Relaxed structures: P213 RhSi(100) on Pm-3m BaSnO3(100)

4 cells of RhSi(100) on 5 of BaSnO3(100), with [001] along [012]; the film is strained by −1.5% and −1.5% in the plane and +1.9% along its normal. The learned potential PET-MAD placed the film on the substrate, for up to three pairs of terminations. DFT then relaxed up to 6 Å on each side of the interface, with the rest of the substrate held and the rest of the film rigid, and the same atoms of each slab alone.

The interface (25 Ba, 75 O, 40 Rh, 40 Si and 25 Sn atoms), relaxed in r2SCAN+rVV10:
205
Lattice="4.1233 8.2465 0 -8.2465 4.1233 0 0 0 44.8" pbc="T T F"
O -2.065 2.06 6.894
O -6.188 6.183 6.894
O -2.065 6.183 6.894
O 2.059 6.183 6.894
O -2.065 10.307 6.894
Ba -8.245 4.122 7.018
Ba -4.122 4.122 7.018
Ba 0.001 4.122 7.018
Ba -4.122 8.245 7.018
Ba 0.001 8.245 7.018
Sn -2.063 2.059 8.933
Sn -6.186 6.183 8.933
Sn -2.063 6.183 8.933
Sn 2.061 6.183 8.933
Sn -2.063 10.306 8.933
O 0 2.06 8.954
O -6.184 4.122 8.954
O -2.061 4.122 8.954
O -4.123 6.183 8.954
O 0 6.183 8.954
O -6.184 8.245 8.954
O -2.061 8.245 8.954
O 2.062 8.245 8.954
O -4.123 10.307 8.954
O 0 10.307 8.954
O -2.063 2.062 11.004
Ba -4.126 4.12 11.033
Ba -0.003 4.12 11.033
O -6.186 6.185 11.004
O -2.063 6.185 11.004
O 2.061 6.185 11.004
Ba -4.126 8.244 11.033
Ba -0.002 8.244 11.033
Ba 4.121 8.244 11.033
O -2.063 10.309 11.004
O -4.123 2.062 13.067
Sn -2.062 2.062 13.067
O 0 2.062 13.067
O -6.185 4.123 13.067
O -2.062 4.123 13.067
O 2.062 4.123 13.067
Sn -6.185 6.185 13.067
O -4.123 6.185 13.067
Sn -2.062 6.185 13.067
O 0 6.185 13.067
Sn 2.062 6.185 13.067
O -2.062 8.247 13.067
O 2.062 8.246 13.067
O -4.123 10.308 13.067
Sn -2.062 10.308 13.067
Ba 0 0 15.129
O -2.062 2.062 15.129
Ba -4.123 4.123 15.129
Ba 0 4.123 15.129
O -6.185 6.185 15.129
O -2.062 6.185 15.129
O 2.062 6.185 15.129
Ba -4.123 8.246 15.129
Ba 0 8.246 15.129
O -2.062 10.308 15.129
O -4.123 2.062 17.19
Sn -2.062 2.062 17.19
O 0 2.062 17.19
O -6.185 4.123 17.19
O -2.062 4.123 17.19
O 2.062 4.123 17.19
Sn -6.185 6.185 17.19
O -4.123 6.185 17.19
Sn -2.062 6.185 17.19
O 0 6.185 17.19
Sn 2.062 6.185 17.19
O -2.062 8.247 17.19
O 2.062 8.246 17.19
O -4.123 10.308 17.19
Sn -2.062 10.308 17.19
Ba 0 0 19.252
O -2.062 2.062 19.252
Ba -4.123 4.123 19.252
Ba 0 4.123 19.252
O -6.185 6.185 19.252
O -2.062 6.185 19.252
O 2.062 6.185 19.252
Ba -4.123 8.246 19.252
Ba 0 8.246 19.252
O -2.062 10.308 19.252
O -4.115 2.077 21.314
Sn -2.051 2.058 21.304
O 0.022 2.078 21.278
O -6.178 4.138 21.308
O -2.065 4.143 21.349
Sn -6.176 6.198 21.31
O -4.13 6.185 21.294
Sn -2.082 6.197 21.328
Sn 2.05 6.18 21.306
O -6.167 8.246 21.277
O -2.055 8.244 21.276
O 2.028 8.232 21.294
O -4.133 10.324 21.297
Sn -2.062 10.309 21.312
O -0.027 6.157 21.36
O -1.905 2.035 23.314
Ba -4.141 4.099 23.283
Ba 4.114 8.24 23.312
Ba 0.039 4.111 23.351
O 2.018 6.065 23.369
O -6.156 6.254 23.445
Ba -0.038 8.225 23.38
Ba -4.094 8.343 23.365
O -2.101 10.271 23.355
O -2.236 6.349 23.472
O -1.98 4.043 24.958
O -0.102 10.337 25.026
O 2.106 8.311 25.069
O -4.058 10.348 25.206
Sn -2.218 2.046 25.353
O -6.511 4.229 25.355
O 0.002 6.21 25.425
Sn 2.165 6.293 25.404
Sn -2.037 5.951 25.49
Sn -6.106 6.196 25.505
Sn -2.064 10.452 25.494
O -5.621 8.118 25.619
O -2.232 8.253 25.77
O 0.069 2.372 25.892
O -4.124 5.345 25.961
Si -4.289 4.403 27.469
Si -2.371 8.271 27.48
Si -0.232 2.222 27.575
Rh -6.714 4.556 27.749
Rh -0.578 6.529 27.685
Rh -2.668 2.509 27.829
Rh -4.781 8.565 27.788
Si 1.829 6.315 27.928
Rh -1.311 10.374 28.335
Si 0.5 8.624 28.442
Si -3.671 10.66 28.488
Si -1.537 4.468 28.552
Si -5.659 6.52 28.608
Rh -3.224 6.277 28.68
Rh 2.901 8.419 28.677
Rh 0.82 4.204 28.754
Si -5.968 4.065 29.994
Rh -1.377 8.005 29.959
Si -3.878 8.238 30
Rh 0.648 1.772 30.072
Si -1.855 2.025 30.107
Rh -3.555 3.819 30.069
Rh 2.703 5.901 30.102
Si 0.187 6.169 30.054
Si -2.474 5.894 30.933
Si 3.713 7.959 30.937
Si -0.429 10.026 30.876
Rh -2.832 10.245 30.937
Si 1.634 3.813 30.982
Rh -0.837 4.04 30.995
Rh -4.896 6.109 30.977
Rh 1.259 8.183 31.002
Si -0.133 2.135 32.436
Rh -2.627 2.405 32.437
Si -4.268 4.198 32.444
Rh -6.736 4.456 32.414
Si 1.918 6.267 32.448
Rh -0.57 6.531 32.415
Si -2.194 8.332 32.411
Rh -4.664 8.586 32.413
Rh 0.877 4.227 33.323
Si -1.558 4.467 33.313
Rh -3.247 6.289 33.323
Si -5.681 6.528 33.313
Rh 2.938 8.351 33.323
Si 0.504 8.59 33.313
Rh -1.185 10.412 33.323
Si -3.619 10.652 33.313
Rh 0.632 1.767 34.775
Si -1.833 2.025 34.81
Rh -3.492 3.829 34.775
Si -5.956 4.087 34.81
Rh 2.693 5.89 34.775
Si 0.228 6.149 34.81
Rh -1.43 7.952 34.775
Si -3.895 8.21 34.81
Rh -0.794 4.078 35.638
Rh -4.918 6.14 35.638
Rh 1.267 8.202 35.638
Rh -2.856 10.263 35.638
Si 1.646 3.829 35.692
Si -2.478 5.891 35.692
Si 3.707 7.952 35.692
Si -0.416 10.014 35.692
Rh -2.588 2.44 37.113
Rh -6.711 4.502 37.113
Rh -0.526 6.564 37.113
Rh -4.65 8.625 37.113
Si -0.132 2.131 37.251
Si -4.255 4.193 37.251
Si 1.93 6.255 37.251
Si -2.193 8.316 37.251
Rh 0.839 4.188 37.931
Rh -3.285 6.25 37.931
Rh 2.9 8.311 37.931
Rh -1.223 10.373 37.931
Si -1.612 4.515 37.951
Si -5.735 6.576 37.951
Si 0.45 8.638 37.951
Si -3.673 10.7 37.951

The strained slab of P213 RhSi(100) alone (40 Rh and 40 Si atoms), relaxed in r2SCAN+rVV10:
80
Lattice="4.1233 8.2465 0 -8.2465 4.1233 0 0 0 24" pbc="T T F"
Si -0.282 2.204 6.947
Rh -2.656 2.511 6.9
Si -4.405 4.266 6.947
Rh -6.779 4.573 6.9
Si 1.78 6.327 6.947
Rh -0.594 6.635 6.9
Si -2.343 8.389 6.947
Rh -4.717 8.696 6.9
Si -1.598 4.543 7.596
Si -5.721 6.604 7.596
Si 0.463 8.666 7.596
Si -3.66 10.727 7.596
Rh 0.799 4.244 7.748
Rh -3.324 6.306 7.748
Rh 2.861 8.367 7.748
Rh -1.263 10.429 7.748
Rh 0.577 1.821 9.207
Si -1.901 2.07 9.173
Rh -3.547 3.882 9.207
Si -6.024 4.132 9.173
Rh 2.638 5.944 9.207
Si 0.161 6.193 9.173
Rh -1.485 8.006 9.206
Si -3.962 8.255 9.173
Si 1.591 3.877 10.058
Rh -0.852 4.108 10.082
Si -2.532 5.939 10.058
Rh -4.976 6.17 10.082
Si 3.653 8 10.058
Rh 1.209 8.232 10.082
Si -0.47 10.062 10.058
Rh -2.914 10.293 10.082
Rh -2.658 2.444 11.547
Rh -6.781 4.506 11.547
Rh -0.596 6.568 11.548
Rh -4.719 8.629 11.547
Si -0.189 2.188 11.565
Si -4.312 4.249 11.565
Si 1.873 6.311 11.565
Si -2.25 8.373 11.564
Rh 0.829 4.268 12.442
Si -1.605 4.507 12.432
Rh -3.295 6.329 12.442
Si -5.729 6.569 12.432
Rh 2.89 8.391 12.442
Si 0.456 8.63 12.432
Rh -1.233 10.453 12.442
Si -3.667 10.692 12.432
Rh 0.584 1.808 13.895
Si -1.881 2.066 13.929
Rh -3.54 3.869 13.895
Si -6.004 4.127 13.929
Rh 2.645 5.931 13.895
Si 0.181 6.189 13.929
Rh -1.478 7.992 13.895
Si -3.943 8.251 13.929
Si 1.598 3.869 14.812
Rh -0.842 4.119 14.757
Si -2.526 5.931 14.812
Rh -4.965 6.18 14.757
Si 3.659 7.993 14.812
Rh 1.219 8.242 14.757
Si -0.464 10.054 14.812
Rh -2.904 10.304 14.757
Rh -2.636 2.481 16.233
Rh -6.759 4.542 16.233
Rh -0.574 6.604 16.233
Rh -4.698 8.665 16.233
Si -0.18 2.172 16.37
Si -4.303 4.233 16.37
Si 1.882 6.295 16.37
Si -2.241 8.357 16.37
Rh 0.791 4.229 17.05
Si -1.659 4.555 17.07
Rh -3.332 6.29 17.05
Si -5.783 6.617 17.07
Rh 2.853 8.352 17.05
Si 0.402 8.678 17.07
Rh -1.271 10.413 17.05
Si -3.721 10.74 17.07

The interface (25 Ba, 75 O, 40 Rh, 40 Si and 25 Sn atoms), relaxed in r2SCAN+rVV10:
205
Lattice="4.1233 8.2465 0 -8.2465 4.1233 0 0 0 44.8" pbc="T T F"
Sn -2.063 2.06 6.69
O -0.001 2.059 6.672
O -6.182 4.122 6.672
O -2.059 4.122 6.672
Sn -6.187 6.184 6.69
O -4.124 6.182 6.672
Sn -2.063 6.184 6.69
O -0.001 6.182 6.672
Sn 2.06 6.184 6.69
O -6.182 8.245 6.672
O -2.059 8.245 6.672
O 2.064 8.245 6.672
O -4.124 10.306 6.672
Sn -2.063 10.307 6.69
O -0.001 10.306 6.672
O -2.062 2.061 8.717
Ba -4.125 4.12 8.663
Ba -0.002 4.12 8.663
O -6.185 6.184 8.717
O -2.062 6.184 8.717
O 2.062 6.184 8.717
Ba -4.125 8.243 8.663
Ba -0.002 8.243 8.663
Ba 4.122 8.243 8.663
O -2.062 10.307 8.717
O -4.123 2.061 10.773
Sn -2.061 2.06 10.778
O 0.001 2.061 10.773
O -6.183 4.122 10.773
O -2.059 4.122 10.773
Sn -6.184 6.183 10.778
O -4.123 6.184 10.773
Sn -2.061 6.183 10.778
O 0.001 6.184 10.773
Sn 2.062 6.183 10.778
O -6.183 8.245 10.773
O -2.059 8.245 10.773
O 2.064 8.245 10.773
O -4.122 10.308 10.773
Sn -2.061 10.306 10.778
Ba 0 0 12.833
O -2.062 2.062 12.833
Ba -4.123 4.123 12.833
Ba 0 4.123 12.833
O -6.185 6.185 12.833
O -2.062 6.185 12.833
O 2.062 6.185 12.833
Ba -4.123 8.246 12.833
Ba 0 8.246 12.833
O -2.062 10.308 12.833
O -4.123 2.062 14.895
Sn -2.062 2.062 14.895
O 0 2.062 14.895
O -6.185 4.123 14.895
O -2.062 4.123 14.895
O 2.062 4.123 14.895
Sn -6.185 6.185 14.895
O -4.123 6.185 14.895
Sn -2.062 6.185 14.895
O 0 6.185 14.895
Sn 2.062 6.185 14.895
O -2.062 8.247 14.895
O 2.062 8.246 14.895
O -4.123 10.308 14.895
Sn -2.062 10.308 14.895
Ba 0 0 16.956
O -2.062 2.062 16.956
Ba -4.123 4.123 16.956
Ba 0 4.123 16.956
O -6.185 6.185 16.956
O -2.062 6.185 16.956
O 2.062 6.185 16.956
Ba -4.123 8.246 16.956
Ba 0 8.246 16.956
O -2.062 10.308 16.956
O -4.123 2.062 19.018
Sn -2.062 2.062 19.018
O 0 2.062 19.018
O -6.185 4.123 19.018
O -2.062 4.123 19.018
O 2.062 4.123 19.018
Sn -6.185 6.185 19.018
O -4.123 6.185 19.018
Sn -2.062 6.185 19.018
O 0 6.185 19.018
Sn 2.062 6.185 19.018
O -2.062 8.247 19.018
O 2.062 8.246 19.018
O -4.123 10.308 19.018
Sn -2.062 10.308 19.018
O -2.071 2.077 21.062
Ba -4.136 4.147 21.055
Ba 0.012 4.147 21.059
O -2.046 6.132 21.09
O -6.227 6.174 21.071
O 2.032 6.249 21.085
Ba -4.117 8.246 21.069
Ba -0.024 8.226 21.063
O -2.003 10.304 21.081
Ba -4.109 12.351 21.057
O 2.044 4.117 23.03
Sn -2.063 2.069 23.072
O -6.181 4.125 23.061
Sn -6.195 6.184 23.129
O -4.106 6.18 23.066
O -0.022 6.181 23.14
O -2.039 8.249 23.081
O -4.128 10.323 23.054
Sn -2.041 10.315 23.148
O -0.06 2.044 23.214
Sn -2.062 6.185 23.186
Sn 2.045 6.19 23.153
O -4.06 2.091 23.264
O -2.045 4.086 23.302
O 2.031 8.303 23.262
Ba -4.147 8.269 25.017
O -6.16 6.185 25.121
O -2.072 10.324 25.148
Ba -4.073 12.261 25.111
Ba 0.083 4.103 25.176
Ba -4.177 4.257 25.166
O 2.063 6.118 25.15
O -2.128 6.278 25.249
Ba -0.086 8.219 25.197
O -1.925 2.11 25.853
Si -2.099 2.005 27.498
Rh -2.256 6.488 27.846
Rh -4.46 2.364 28.017
Rh -0.276 0.309 28.095
Rh 1.861 4.393 28.071
Si 0.113 6.156 28.119
Si -6.159 4.138 28.16
Si -4.024 8.225 28.187
Si -3.268 4.343 28.677
Si 2.85 6.473 28.709
Si -1.274 8.506 28.718
Si 0.831 2.322 28.75
Rh -0.911 4.053 28.8
Rh 1.136 8.271 28.805
Rh -4.995 6.124 28.89
Rh -2.996 10.288 28.926
Si -1.537 6.006 30.239
Rh -1.136 1.682 30.334
Si -3.587 1.926 30.256
Rh 0.932 5.784 30.328
Rh -3.145 7.805 30.334
Si -5.655 8.075 30.337
Rh -5.253 3.722 30.359
Si -7.748 3.976 30.353
Si -0.125 3.715 31.165
Rh -2.55 3.951 31.183
Si -4.227 5.762 31.194
Rh -6.675 6.013 31.219
Si 1.95 7.861 31.151
Rh -0.477 8.063 31.201
Si -2.162 9.886 31.192
Rh -4.628 10.114 31.226
Rh -0.239 0.218 32.678
Si -1.891 2.023 32.672
Rh -4.355 2.278 32.668
Si -6.014 4.081 32.695
Rh 1.814 4.34 32.675
Si 0.162 6.148 32.689
Rh -2.298 6.395 32.672
Si -3.951 8.203 32.691
Si 0.816 2.279 33.557
Rh -0.874 4.102 33.567
Si -3.308 4.341 33.557
Rh -4.997 6.163 33.567
Si 2.877 6.403 33.557
Rh 1.188 8.225 33.567
Si -1.246 8.464 33.557
Rh -2.935 10.287 33.567
Rh -1.119 1.641 35.019
Rh -5.242 3.703 35.019
Rh 0.943 5.765 35.019
Rh -3.18 7.826 35.019
Si -3.583 1.899 35.054
Si -7.707 3.961 35.054
Si -1.522 6.023 35.054
Si -5.645 8.084 35.054
Si -0.105 3.703 35.936
Rh -2.545 3.953 35.882
Si -4.228 5.765 35.936
Rh -6.668 6.014 35.882
Si 1.957 7.827 35.936
Rh -0.483 8.076 35.882
Si -2.166 9.888 35.936
Rh -4.606 10.138 35.882
Rh -0.215 0.253 37.357
Rh -4.338 2.315 37.357
Rh 1.847 4.376 37.357
Rh -2.277 6.438 37.357
Si -1.882 2.006 37.495
Si -6.005 4.067 37.495
Si 0.18 6.129 37.495
Si -3.944 8.191 37.495
Si 0.761 2.327 38.195
Rh -0.911 4.062 38.175
Si -3.362 4.389 38.195
Rh -5.035 6.124 38.175
Si 2.823 6.451 38.195
Rh 1.15 8.186 38.175
Si -1.3 8.512 38.195
Rh -2.973 10.247 38.175
